Relaxed structures: P31c Si3N4(10-10) on P-62m CaP(10-10)

1 cell of Si3N4(10-10) on 1 of CaP(10-10), with [0001] along [0001]; the film is strained by +1.6% and −1.5% in the plane and +0.1% along its normal. The learned potential PET-MAD placed the film on the substrate, for up to three pairs of terminations. DFT then relaxed up to 6 Å on each side of the interface, with the rest of the substrate held and the rest of the film rigid, and the same atoms of each slab alone.

The interface (24 Ca, 48 N, 24 P and 36 Si atoms), relaxed in r2SCAN+rVV10:
132
Lattice="5.7042 0 0 0 7.626 0 0 0 60.48" pbc="T T F"
Ca 2.852 5.466 7.849
P 1.105 7.566 7.883
P 4.591 7.575 7.882
Ca 0.001 2.434 8.124
Ca 2.852 1.046 10.016
P 1.726 3.79 9.969
P 3.979 3.786 9.966
Ca 5.702 6.144 10.085
Ca 0 2.622 12.079
P 1.147 0 12.229
P 4.557 0 12.229
Ca 2.852 5.176 12.388
Ca 2.852 1.363 14.271
P 1.147 3.813 14.43
P 4.557 3.813 14.43
Ca 0 6.451 14.597
P 1.734 0 16.632
P 3.97 0 16.632
Ca 0 2.349 16.632
Ca 2.852 4.9 16.632
Ca 0 6.451 18.666
P 1.147 3.813 18.833
P 4.557 3.813 18.833
Ca 2.852 1.363 18.993
Ca 2.852 5.176 20.875
P 1.147 0 21.035
P 4.557 0 21.035
Ca 0 2.638 21.201
Ca 2.852 1.087 23.236
P 1.734 3.813 23.236
P 3.97 3.813 23.236
Ca 0 6.162 23.236
Ca 0 2.638 25.271
P 1.147 0 25.437
P 4.557 0 25.437
Ca 2.852 5.176 25.597
Ca 2.849 1.363 27.498
P 1.159 3.829 27.578
P 4.571 3.829 27.575
Ca 0.002 6.472 27.843
Ca 2.883 5.029 29.643
Ca 0.023 2.266 29.681
P 1.704 0.032 29.948
P 3.938 0.065 29.951
P 4.676 3.927 31.584
P 1.195 4.003 31.624
Ca 5.544 6.6 32.069
Ca 2.833 0.883 32.813
Si 1.491 4.807 33.641
Si 4.368 3.575 33.755
N 3.077 4.633 34.138
N 1.575 6.643 34.18
N 3.956 2.057 34.278
N 4.528 6.991 34.277
N 0.14 4.181 34.44
Si 3.199 6.17 34.884
Si 0.209 7.076 35.285
Si 4.311 1.782 35.911
N 0.197 1 36.114
Si 0.221 4.222 36.158
N 1.666 3.43 36.626
N 0.253 5.881 36.574
N 3.131 5.85 36.58
N 4.521 3.362 36.655
N 2.998 0.983 36.776
Si 1.455 1.769 37.079
Si 3.115 4.216 37.157
Si 3.121 7.147 37.694
Si 0.262 6.207 38.258
N 1.684 7.076 38.677
N 4.529 7.089 38.691
N 1.151 2.033 38.777
N 3.003 4.212 38.89
N 0.151 4.723 39.178
Si 1.462 3.614 39.448
Si 1.455 0.714 39.844
Si 4.31 4.526 39.984
Si 4.314 7.425 40.377
N 3.003 0.908 40.646
N 0.157 0.386 40.959
N 3.994 5.862 41.032
N 1.671 3.251 41.136
N 4.524 3.261 41.154
Si 3.111 2.369 41.571
Si 0.262 3.349 42.13
Si 0.262 0.445 42.694
Si 4.3 5.636 42.721
N 0.147 4.86 42.967
N 4.521 7.271 43.248
N 0.261 2.062 43.267
N 3.117 2.056 43.267
N 1.669 7.269 43.285
N 3 4.856 43.575
Si 3.112 0.441 43.844
Si 1.45 5.638 43.817
Si 3.114 3.343 44.405
Si 0.258 2.37 44.963
N 4.521 3.249 45.398
N 1.671 3.266 45.381
N 1.141 5.862 45.505
N 3.011 0.384 45.58
N 0.151 0.91 45.889
Si 1.462 7.427 46.158
Si 1.455 4.527 46.555
Si 4.31 0.713 46.694
Si 4.314 3.612 47.087
N 3.003 4.721 47.356
N 3.994 2.049 47.742
N 0.157 4.199 47.67
N 1.665 7.097 47.841
N 4.533 7.069 47.815
Si 3.109 6.213 48.236
Si 0.241 7.177 48.821
Si 0.224 4.263 49.397
Si 4.276 1.811 49.471
N 0.09 0.981 49.785
N 4.473 3.476 49.923
N 0.202 5.883 49.921
N 3.127 5.905 49.903
N 1.539 3.585 50.258
N 3.01 1.092 50.39
Si 3.068 4.291 50.398
Si 1.312 1.25 51.08
Si 3.11 7.163 51.085
Si 0.292 6.325 51.58
N 1.601 7.274 51.831
Si 1.295 3.586 52.092
N 2.945 4.264 52.222
N 4.381 6.736 52.182
N 0.839 2.092 52.428
N 0.215 4.843 52.553
Si 4.271 5.118 52.671

The strained slab of P31c Si3N4(10-10) alone (48 N and 36 Si atoms), relaxed in r2SCAN+rVV10:
84
Lattice="5.7042 0 0 0 7.626 0 0 0 32" pbc="T T F"
Si 1.436 5.098 6.572
N 3.081 4.823 6.699
N 3.724 2.075 6.817
N 0.114 4.248 7.029
N 1.544 6.714 7.074
Si 4.171 3.575 7.166
N 4.465 7.262 7.426
Si 3.157 6.305 7.67
Si 4.183 1.239 8.175
Si 0.276 7.151 8.168
Si 0.242 4.288 8.848
N 0.175 1.081 8.863
N 4.408 3.579 8.991
N 1.639 3.47 9.337
N 3.066 5.873 9.339
N 0.287 5.9 9.361
N 2.955 0.969 9.462
Si 1.441 1.805 9.778
Si 3.092 4.253 9.864
Si 3.103 7.171 10.437
Si 0.266 6.215 11.026
N 4.526 7.093 11.428
N 1.172 2.039 11.499
N 1.693 7.065 11.451
N 3.043 4.169 11.596
N 0.162 4.723 11.912
Si 1.473 3.613 12.182
Si 1.466 0.713 12.578
Si 4.321 4.526 12.717
Si 4.325 7.425 13.111
N 3.013 0.908 13.38
N 0.168 0.386 13.693
N 4.005 5.862 13.766
N 1.682 3.251 13.87
N 4.535 3.26 13.888
Si 3.122 2.368 14.305
Si 0.273 3.348 14.863
Si 0.273 0.444 15.427
Si 4.311 5.636 15.455
N 0.158 4.859 15.7
N 0.272 2.061 16.001
N 3.128 2.055 16.001
N 1.679 7.269 16.019
N 4.532 7.27 15.982
N 3.011 4.856 16.308
Si 3.123 0.44 16.578
Si 1.461 5.638 16.55
Si 3.124 3.342 17.139
Si 0.269 2.37 17.697
N 4.532 3.248 18.132
N 1.682 3.266 18.114
N 1.152 5.862 18.239
N 3.022 0.384 18.314
N 0.162 0.91 18.623
Si 1.473 7.426 18.892
Si 1.466 4.526 19.288
Si 4.321 0.713 19.428
Si 4.325 3.612 19.821
N 3.013 4.721 20.09
N 0.168 4.199 20.403
N 4.005 2.049 20.476
N 4.544 7.069 20.549
N 1.676 7.097 20.574
Si 3.12 6.213 20.97
Si 0.252 7.177 21.555
Si 0.235 4.262 22.131
Si 4.287 1.811 22.204
N 0.101 0.98 22.518
N 3.138 5.905 22.637
N 4.484 3.475 22.657
N 0.213 5.883 22.655
N 1.55 3.584 22.991
N 3.02 1.092 23.123
Si 3.079 4.29 23.132
Si 1.323 1.249 23.814
Si 3.121 7.163 23.818
Si 0.303 6.324 24.314
N 1.612 7.274 24.564
Si 1.306 3.586 24.825
N 4.392 6.735 24.916
N 2.956 4.264 24.956
N 0.85 2.092 25.162
N 0.226 4.842 25.287
Si 4.282 5.118 25.405

The interface (24 Ca, 48 N, 24 P and 36 Si atoms), relaxed in r2SCAN+rVV10:
132
Lattice="5.7042 0 0 0 7.626 0 0 0 60.48" pbc="T T F"
Ca 2.852 5.466 7.459
P 1.105 7.566 7.493
P 4.591 7.575 7.492
Ca 0.001 2.434 7.735
Ca 2.852 1.046 9.627
P 1.726 3.79 9.579
P 3.979 3.786 9.576
Ca 5.702 6.144 9.695
Ca 0 2.622 11.689
P 1.147 0 11.839
P 4.557 0 11.839
Ca 2.852 5.176 11.999
Ca 2.852 1.363 13.881
P 1.147 3.813 14.041
P 4.557 3.813 14.041
Ca 0 6.451 14.207
P 1.734 0 16.242
P 3.97 0 16.242
Ca 0 2.349 16.242
Ca 2.852 4.9 16.242
Ca 0 6.451 18.277
P 1.147 3.813 18.444
P 4.557 3.813 18.444
Ca 2.852 1.363 18.603
Ca 2.852 5.176 20.486
P 1.147 0 20.645
P 4.557 0 20.645
Ca 0 2.638 20.812
Ca 2.852 1.087 22.846
P 1.734 3.813 22.846
P 3.97 3.813 22.846
Ca 0 6.162 22.846
Ca 0 2.638 24.881
P 1.147 0 25.048
P 4.557 0 25.048
Ca 2.852 5.176 25.207
Ca 2.851 1.359 27.021
P 1.166 3.816 27.288
P 4.534 3.813 27.265
Ca 5.7 6.401 27.368
Ca 5.696 2.273 29.302
P 1.716 7.597 29.324
P 3.986 7.558 29.287
Ca 2.764 5.013 29.72
Ca 2.973 1.63 31.19
P 4.596 4.005 31.751
P 0.765 3.004 31.907
Ca 0.12 6.85 31.864
N 2.215 5.729 32.557
N 3.984 0.474 32.871
N 3.596 3.285 33.03
Si 2.093 4.195 33.284
Si 2.886 6.977 33.478
Si 3.888 1.816 33.953
Si 1.038 0.757 34.495
N 2.421 1.729 34.948
N 5.296 1.766 34.912
N 1.704 4.303 34.974
N 3.418 6.497 35.105
N 0.647 6.964 35.479
Si 1.931 5.834 35.737
Si 2.089 2.993 36.064
Si 4.777 6.838 36.201
Si 4.954 2.104 36.593
N 3.63 3.222 36.859
N 0.78 2.687 37.193
N 4.541 0.56 37.257
N 2.183 5.48 37.392
N 5.031 5.587 37.397
Si 3.659 4.656 37.815
Si 0.778 5.644 38.37
Si 0.814 2.741 38.929
Si 4.852 0.307 38.957
N 0.7 7.156 39.202
N 2.221 1.939 39.52
N 5.074 1.941 39.484
N 0.813 4.358 39.502
N 3.669 4.352 39.502
N 3.553 7.153 39.81
Si 2.003 0.308 40.052
Si 3.665 2.737 40.08
Si 3.666 5.639 40.64
Si 0.811 4.667 41.199
N 5.073 5.545 41.634
N 2.223 5.562 41.616
N 1.694 0.533 41.74
N 3.564 2.68 41.816
N 0.703 3.206 42.124
Si 2.014 2.097 42.394
Si 2.007 6.823 42.79
Si 4.862 3.009 42.929
Si 4.866 5.909 43.323
N 3.555 7.018 43.592
N 0.71 6.496 43.905
N 4.547 4.345 43.978
N 2.223 1.734 44.082
N 5.077 1.744 44.1
Si 3.663 0.852 44.517
Si 0.814 1.832 45.075
Si 0.814 6.554 45.64
Si 4.852 4.12 45.667
N 0.7 3.343 45.913
N 0.813 0.545 46.213
N 3.669 0.539 46.213
N 2.221 5.752 46.231
N 5.074 5.754 46.194
N 3.553 3.34 46.521
Si 2.003 4.121 46.763
Si 3.665 6.55 46.79
Si 3.666 1.826 47.351
Si 0.757 0.833 47.915
N 2.198 1.722 48.285
N 5.038 1.734 48.372
N 1.701 4.367 48.435
N 3.574 6.527 48.538
N 0.619 6.993 48.822
Si 1.994 5.971 49.044
Si 2.008 2.995 49.417
Si 4.835 6.739 49.783
Si 4.851 2.092 50.061
N 3.495 3.166 50.319
N 0.733 2.684 50.515
N 2.219 5.817 50.699
N 4.691 0.534 50.833
N 4.993 5.394 50.99
Si 3.375 4.65 51.234
Si 0.937 5.639 51.88
Si 0.999 2.916 52.193
Si 5.517 0.532 52.38
N 1.982 4.241 52.497
N 0.678 6.898 52.9
N 5.656 2.047 53.062

The strained slab of P31c Si3N4(10-10) alone (48 N and 36 Si atoms), relaxed in r2SCAN+rVV10:
84
Lattice="5.7042 0 0 0 7.626 0 0 0 33.6" pbc="T T F"
N 2.833 5.849 6.583
N 3.495 3.065 6.732
N 4.832 0.439 7.164
Si 2.676 4.345 7.274
Si 3.858 6.734 7.462
Si 3.779 1.831 7.779
Si 0.51 0.842 8.405
N 2.129 1.588 8.662
N 1.838 4.353 8.812
N 5.063 2.012 8.959
N 3.566 6.514 9.138
N 0.628 6.976 9.317
Si 1.987 5.911 9.598
Si 1.974 2.932 9.871
Si 4.847 6.822 10.237
Si 4.843 2.168 10.615
N 3.464 3.187 10.829
N 0.72 2.728 11.118
N 4.563 0.564 11.224
N 2.167 5.552 11.287
N 5.033 5.548 11.37
Si 3.592 4.653 11.741
Si 0.789 5.642 12.314
Si 4.858 0.311 12.898
Si 0.82 2.745 12.87
N 0.705 7.16 13.143
N 5.079 1.946 13.425
N 0.819 4.362 13.444
N 3.675 4.356 13.444
N 2.227 1.944 13.461
N 3.558 7.157 13.751
Si 2.009 0.313 13.993
Si 3.671 2.741 14.021
Si 3.672 5.644 14.582
Si 0.816 4.671 15.14
N 5.079 5.549 15.575
N 2.229 5.567 15.557
N 1.699 0.537 15.681
N 3.57 2.685 15.757
N 0.709 3.211 16.066
Si 2.02 2.101 16.335
Si 2.013 6.827 16.731
Si 4.868 3.014 16.87
Si 4.872 5.913 17.264
N 3.561 7.022 17.533
N 0.715 6.5 17.846
N 4.552 4.35 17.919
N 2.229 1.739 18.023
N 5.083 1.748 18.041
Si 3.669 0.856 18.458
Si 0.82 1.836 19.017
Si 4.858 4.124 19.608
Si 0.82 6.558 19.581
N 0.705 3.348 19.854
N 5.079 5.758 20.135
N 0.819 0.549 20.154
N 3.675 0.543 20.154
N 2.227 5.757 20.172
N 3.558 3.344 20.462
Si 2.009 4.126 20.704
Si 3.671 6.554 20.731
Si 3.672 1.831 21.292
Si 0.762 0.838 21.856
N 2.204 1.727 22.226
N 5.043 1.738 22.313
N 1.707 4.371 22.376
N 3.579 6.531 22.479
N 0.625 6.997 22.763
Si 2 5.976 22.985
Si 2.014 2.999 23.358
Si 4.84 6.743 23.724
Si 4.857 2.097 24.003
N 3.501 3.17 24.26
N 0.738 2.688 24.456
N 2.225 5.822 24.64
N 4.697 0.539 24.774
N 4.999 5.399 24.931
Si 3.381 4.654 25.175
Si 0.942 5.644 25.821
Si 1.005 2.92 26.134
Si 5.522 0.536 26.321
N 1.987 4.245 26.438
N 0.684 6.903 26.841
N 5.661 2.052 27.003
